Relaxed point defects in Ba2FeTiO6 (P4/mmm)

Each is one defect in a periodic cell, named by the atoms that it adds and removes. Nearby atoms may have rearranged, and its site needn't be the most stable one. Unless it was free, the lattice is the bulk crystal's, which may come from another functional.

One O vacancy (Ba16Fe8O47Ti8, net moment 34.1 μB), relaxed in r2SCAN+U:
79
Lattice="0 -7.9701 7.9455 -7.9701 0 7.9455 -15.9402 -15.9402 15.8911" pbc="T T T"
Ti -3.985 -3.978 3.973
O -1.999 -3.982 4.007
O -3.985 -1.993 3.973
Ti -3.985 -0.007 3.973
Ba -5.967 -5.978 5.977
Ba -2.019 -5.978 5.963
O -3.998 -3.982 5.964
Ba -5.971 -1.995 5.98
Fe -4.007 -7.966 7.946
Fe -7.97 -7.919 7.946
O -6.048 -7.949 7.946
O -1.872 -7.929 7.946
O -7.97 -5.978 7.946
O -3.976 -5.978 7.946
Fe -7.97 -4.036 7.946
O -6.048 -4.006 7.946
Fe -4.007 -3.989 7.946
O -7.97 -2.118 7.946
Fe -7.97 -0.203 7.946
O -3.998 -7.974 9.927
Ba -5.967 -5.978 9.914
O -7.97 -7.932 10.04
O -7.97 -4.023 10.04
Ti -11.955 -11.949 11.918
O -11.955 -9.963 11.918
O -7.97 -9.963 11.918
Ti -11.955 -7.977 11.918
Ti -7.97 -7.963 11.871
O -11.955 -5.978 11.918
Ti -7.97 -3.992 11.871
Ti -7.97 -11.962 11.966
O -9.969 -7.973 11.952
O -5.971 -7.973 11.952
O -7.97 -5.978 12.001
O -7.97 -11.993 13.796
Ba -13.921 -13.948 13.909
Ba -9.973 -13.948 13.922
O -11.942 -11.952 13.91
Ba -13.941 -9.96 13.926
Ba -9.969 -9.965 13.926
O -11.968 -7.974 13.91
O -7.97 -7.918 14.049
O -14.068 -15.899 15.891
Fe -11.933 -15.936 15.891
O -9.892 -15.919 15.891
O -11.964 -13.948 15.891
O -14.068 -11.997 15.891
Fe -11.933 -11.959 15.891
O -9.892 -11.976 15.891
Fe -15.94 -11.752 15.891
O -11.955 -9.963 15.891
O -15.94 -9.837 15.891
O -15.94 -15.888 17.733
O -15.94 -12.007 17.733
O -11.942 -15.944 17.872
Ba -13.921 -13.948 17.873
Ba -9.973 -13.948 17.86
O -11.942 -11.952 17.872
Ba -13.941 -9.96 17.857
Ba -9.969 -9.965 17.857
O -17.94 -15.943 19.83
O -13.941 -15.943 19.83
O -15.94 -13.948 19.781
O -17.94 -11.952 19.83
O -13.941 -11.952 19.83
O -13.941 -19.922 19.898
O -15.94 -17.933 19.864
Ti -15.94 -15.933 19.911
O -19.925 -13.948 19.864
O -15.94 -15.902 21.742
Ba -17.939 -17.93 21.871
O -19.912 -15.944 21.856
O -15.94 -19.977 21.994
O -17.812 -19.967 23.837
O -19.925 -17.933 23.837
Ba -17.96 -21.918 25.819
O -19.938 -19.922 25.818
Ba -21.911 -17.936 25.802
Ba -17.939 -17.93 25.802
